Relaxed crystal structures

MgNiCo3O8 (R-3m), relaxed in r2SCAN+U:
{"group": "R-3m", "cell": {"a": 5.692, "c": 14.594}, "sites": [["Mg", "3a", 0, 0, 0], ["Ni", "3b", 0, 0, 0.5], ["Co", "9d", 0.5, 0, 0.5], ["O", "6c", 0, 0, 0.2326], ["O", "18h", 0.1538, 0.8462, 0.0988]]}

MgNi3CoO6 (C2), relaxed in r2SCAN+U:
{"group": "C2", "cell": {"a": 5.086, "b": 8.777, "c": 5.027, "beta": 109.04}, "sites": [["Co", "2a", 0, 0.1667, 0], ["Mg", "2a", 0, 0.8285, 0], ["Ni", "2b", 0, -0.0029, 0.5], ["Ni", "2b", 0, 0.3358, 0.5], ["Ni", "2b", 0, 0.6555, 0.5], ["O", "4c", 0.2245, -0.0017, 0.2668], ["O", "4c", 0.2662, 0.3198, 0.2618], ["O", "4c", 0.2773, 0.6704, 0.2545]]}

NiCoO3 (R3), relaxed in r2SCAN+U:
{"group": "R3", "cell": {"a": 4.822, "c": 13.074}, "sites": [["Ni", "3a", 0, 0, 0.154], ["Ni", "3a", 0, 0, 0.6476], ["Co", "3a", 0, 0, 0.3478], ["Co", "3a", 0, 0, 0.8448], ["O", "9b", 0.3037, 0.0128, 0.2482], ["O", "9b", 0.6914, 1.0025, 0.7515]]}

NiCoO3 (R3), relaxed in HSE06:
{"group": "R3", "cell": {"a": 4.798, "c": 13.023}, "sites": [["Ni", "3a", 0, 0, 0.154], ["Ni", "3a", 0, 0, 0.6434], ["Co", "3a", 0, 0, 0.3469], ["Co", "3a", 0, 0, 0.8416], ["O", "9b", 0.3007, 0.0169, 0.2457], ["O", "9b", 0.6865, -0.0001, 0.7517]]}

MgNiCoO4 (Imma), relaxed in r2SCAN+U:
{"group": "Imma", "cell": {"a": 5.772, "b": 8.212, "c": 5.915}, "sites": [["Mg", "4a", 0, 0, 0], ["Ni", "4b", 0, 0, 0.5], ["Co", "4c", 0.25, 0.25, 0.25], ["O", "4e", 0, 0.25, 0.0454], ["O", "4e", 0, 0.25, 0.4611], ["O", "8g", 0.25, 0.023, 0.25]]}

Mg12Ni3O16 (I4/mmm), relaxed in r2SCAN+U:
{"group": "I4/mmm", "cell": {"a": 8.317, "c": 8.446}, "sites": [["Mg", "8h", 0.2534, 0.2534, 0], ["Mg", "16n", 0, 0.2479, 0.2529], ["Ni", "2a", 0, 0, 0], ["Ni", "4c", 0, 0.5, 0], ["O", "4d", 0, 0.5, 0.25], ["O", "4e", 0, 0, 0.231], ["O", "8f", 0.25, 0.25, 0.25], ["O", "8i", 0.2567, 0, 0], ["O", "8j", 0.2283, 0.5, 0]]}

NiCoO3 (R3), relaxed in r2SCANh:
{"group": "R3", "cell": {"a": 4.791, "c": 13}, "sites": [["Ni", "3a", 0, 0, 0.154], ["Ni", "3a", 0, 0, 0.6449], ["Co", "3a", 0, 0, 0.3474], ["Co", "3a", 0, 0, 0.843], ["O", "9b", 0.3022, 0.0146, 0.2467], ["O", "9b", 0.6883, 0.0007, 0.7514]]}

NiCoO3 (Fddd), relaxed in r2SCAN+U:
{"group": "Fddd", "origin": 2, "cell": {"a": 8.259, "b": 5.796, "c": 16.747}, "sites": [["Co", "16g", 0.125, 0.125, 0.0403], ["Ni", "16g", 0.125, 0.125, 0.382], ["O", "16f", 0.125, 0.3374, 0.125], ["O", "32h", 0.1013, 0.3967, 0.4582]]}
